Relaxed surfaces of Pt3B (P6322)

Miller indices refer to the conventional cell with roughly a = 5.2 Å, c = 4.8 Å. A slab's termination, or an adsorbate's site, needn't be the most stable one. Unless it was free, the lattice is the bulk crystal's, which may come from another functional.

A (0001) slab (8 B and 24 Pt atoms), relaxed in RPBE with the first 18 atoms held:
32
Lattice="5.1347 0 0 0 8.8936 0 0 0 22.899" pbc="T T F"
Pt 1.508 1.063 6.592
B 0.1 2.515 6.631
B 2.712 7.843 6.652
Pt 4.079 0.427 6.851
Pt 0.751 7.321 6.899
Pt 3.369 3.122 7.101
Pt 0.86 4.386 7.102
Pt 3.306 5.951 7.168
B 2.567 1.482 8.34
B 0 5.929 8.34
Pt 1.638 0 9.58
Pt 4.316 1.418 9.58
Pt 1.749 3.029 9.58
Pt 4.205 4.447 9.58
Pt 1.749 5.865 9.58
Pt 4.316 7.475 9.58
B 0 2.965 10.819
B 2.567 7.411 10.819
Pt 0.857 1.431 12.044
Pt 0.91 4.466 12.049
Pt 3.404 5.865 12.046
Pt 3.505 0.003 12.053
Pt 3.388 3.011 12.056
Pt 0.822 7.447 12.056
B 2.579 1.471 13.392
B 5.132 5.926 13.404
Pt 4.352 1.481 14.493
Pt 1.687 3.015 14.491
Pt 4.251 4.383 14.504
Pt 1.777 5.907 14.501
Pt 4.227 7.461 14.493
Pt 1.664 8.824 14.472

A (0001) slab with H added as an adsorbate (8 B, 1 H and 24 Pt atoms), relaxed in RPBE with the first 18 atoms held:
33
Lattice="5.1347 0 0 0 8.8936 0 0 0 22.899" pbc="T T F"
Pt 1.508 1.063 6.592
B 0.1 2.515 6.631
B 2.712 7.843 6.652
Pt 4.079 0.427 6.851
Pt 0.751 7.321 6.899
Pt 3.369 3.122 7.101
Pt 0.86 4.386 7.102
Pt 3.306 5.951 7.168
B 2.567 1.482 8.34
B 0 5.929 8.34
Pt 1.638 0 9.58
Pt 4.316 1.418 9.58
Pt 1.749 3.029 9.58
Pt 4.205 4.447 9.58
Pt 1.749 5.865 9.58
Pt 4.316 7.475 9.58
B 0 2.965 10.819
B 2.567 7.411 10.819
Pt 0.923 4.461 12.038
Pt 3.404 5.874 12.05
Pt 3.489 0.004 12.071
Pt 0.835 1.428 12.052
Pt 3.394 3.025 12.064
Pt 0.815 7.462 12.059
B 2.555 1.492 13.366
B 0.036 5.925 13.365
Pt 4.322 1.576 14.523
Pt 1.721 3.026 14.515
Pt 4.292 4.418 14.529
Pt 1.779 5.858 14.515
Pt 4.175 7.388 14.525
Pt 1.696 8.802 14.478
H 5.123 0.003 15.164

A (0001) slab with H added as an adsorbate (8 B, 1 H and 24 Pt atoms), relaxed in RPBE with the first 18 atoms held:
33
Lattice="5.1347 0 0 0 8.8936 0 0 0 22.899" pbc="T T F"
Pt 1.508 1.063 6.592
B 0.1 2.515 6.631
B 2.712 7.843 6.652
Pt 4.079 0.427 6.851
Pt 0.751 7.321 6.899
Pt 3.369 3.122 7.101
Pt 0.86 4.386 7.102
Pt 3.306 5.951 7.168
B 2.567 1.482 8.34
B 0 5.929 8.34
Pt 1.638 0 9.58
Pt 4.316 1.418 9.58
Pt 1.749 3.029 9.58
Pt 4.205 4.447 9.58
Pt 1.749 5.865 9.58
Pt 4.316 7.475 9.58
B 0 2.965 10.819
B 2.567 7.411 10.819
Pt 0.875 1.44 12.036
Pt 3.525 8.886 12.047
Pt 3.412 3.017 12.071
Pt 0.908 4.451 12.067
Pt 3.379 5.841 12.058
Pt 0.825 7.438 12.06
B 2.61 1.428 13.388
B 5.105 5.935 13.371
Pt 4.117 7.446 14.449
Pt 1.583 8.829 14.428
Pt 4.381 1.518 14.489
Pt 1.838 3.012 14.498
Pt 4.361 4.408 14.639
Pt 1.721 5.908 14.578
H 0.673 4.868 15.571

A (0001) slab with H added as an adsorbate (8 B, 1 H and 24 Pt atoms), relaxed in RPBE with the first 18 atoms held:
33
Lattice="5.1347 0 0 0 8.8936 0 0 0 22.899" pbc="T T F"
Pt 1.508 1.063 6.592
B 0.1 2.515 6.631
B 2.712 7.843 6.652
Pt 4.079 0.427 6.851
Pt 0.751 7.321 6.899
Pt 3.369 3.122 7.101
Pt 0.86 4.386 7.102
Pt 3.306 5.951 7.168
B 2.567 1.482 8.34
B 0 5.929 8.34
Pt 1.638 0 9.58
Pt 4.316 1.418 9.58
Pt 1.749 3.029 9.58
Pt 4.205 4.447 9.58
Pt 1.749 5.865 9.58
Pt 4.316 7.475 9.58
B 0 2.965 10.819
B 2.567 7.411 10.819
Pt 0.873 1.439 12.028
Pt 0.904 4.515 12.031
Pt 3.536 8.891 12.043
Pt 3.399 3.055 12.052
Pt 3.391 5.892 12.079
Pt 0.847 7.45 12.095
B 2.62 1.495 13.35
B 0.001 5.931 13.419
Pt 4.386 1.488 14.476
Pt 1.724 3.019 14.474
Pt 4.284 4.387 14.519
Pt 4.261 7.478 14.512
Pt 1.713 8.869 14.459
Pt 1.83 5.938 14.559
H 1.672 5.844 16.113
